Relaxed surfaces of CsGaTe2 (C2/c)

Miller indices refer to the conventional cell with roughly a = 8.1 Å, b = 13.2 Å, c = 6.6 Å, beta = 114.7°. A slab's termination, or an adsorbate's site, needn't be the most stable one. Unless it was free, the lattice is the bulk crystal's, which may come from another functional.

A (11-2) slab (8 Cs, 8 Ga and 16 Te atoms), relaxed in r2SCAN+rVV10 with the first 14 atoms held:
32
Lattice="7.6785 0 0 -0.8161 12.7384 0 0 0 31.7335" pbc="T T F"
Cs 5.075 1.319 13.817
Te 2.1 9.558 13.815
Te -0.06 5.612 13.931
Te 1.233 1.807 14.559
Cs 3.776 6.1 14.673
Te 5.936 10.6 14.676
Ga 0.246 3.865 15.877
Ga 3.606 10.273 15.856
Te 5.594 3.539 17.058
Cs 0.075 8.038 17.06
Te 2.619 12.331 17.174
Te 3.912 8.527 17.802
Cs 7.271 0.081 17.916
Te 1.752 4.58 17.919
Te 0.189 10.067 8.268
Ga 5.978 9.822 9.762
Cs 1.499 7.267 10.475
Te 4.527 11.745 10.737
Cs 0.783 12.704 10.954
Te 3.105 3.766 11.158
Te 5.31 7.823 11.258
Ga 4.432 9.899 12.619
Ga 1.38 3.733 12.88
Ga 2.472 10.406 18.854
Ga 7.098 4.24 19.114
Te 6.22 6.316 20.476
Te 0.747 10.373 20.575
Cs 3.069 1.434 20.779
Te 7.003 2.393 20.996
Cs 2.352 6.871 21.258
Ga 5.553 4.317 21.971
Te 3.662 4.072 23.466

A (11-2) slab (12 Cs, 12 Ga and 24 Te atoms), relaxed in r2SCAN+rVV10 with the first 14 atoms held:
48
Lattice="7.6785 0 0 -0.8161 12.7384 0 0 0 38.2194" pbc="T T F"
Te 5.594 3.539 17.058
Cs 0.075 8.038 17.06
Te 2.619 12.331 17.174
Te 3.912 8.527 17.802
Cs 7.271 0.081 17.916
Te 1.752 4.58 17.919
Ga 7.1 4.254 19.099
Ga 2.925 10.585 19.12
Cs 3.57 2.019 20.303
Te 0.594 10.258 20.301
Te 6.113 6.312 20.417
Te 7.406 2.507 21.045
Cs 2.271 6.8 21.159
Te 4.43 11.3 21.162
Te 0.521 10.071 8.293
Ga 6.279 9.961 9.768
Cs 1.628 7.225 10.542
Cs 1.97 0.107 10.813
Te 4.955 11.965 10.754
Te 5.443 7.979 11.198
Te 3.464 3.817 11.4
Ga 4.624 10.079 12.569
Ga 1.644 3.671 13.02
Te 2.218 9.881 13.632
Te 0.218 5.603 13.945
Cs 5.03 1.233 13.957
Cs 4.121 6.416 14.544
Te 1.167 1.69 14.566
Te 6.025 10.555 14.762
Ga 3.643 10.292 15.824
Ga 0.256 3.811 15.907
Ga 2.091 11.027 22.312
Ga 6.381 4.547 22.395
Te 4 4.283 23.457
Te 1.996 0.41 23.654
Cs 5.904 8.423 23.675
Cs 5.811 0.867 24.262
Te 2.128 9.235 24.274
Te 0.129 4.957 24.587
Ga 0.703 11.168 25.199
Ga 5.401 4.759 25.65
Te 6.561 11.022 26.819
Te 4.582 6.859 27.021
Cs 1.193 1.994 27.406
Te 5.069 2.874 27.465
Cs 0.718 7.613 27.678
Ga 3.746 4.877 28.451
Te 1.826 4.768 29.926
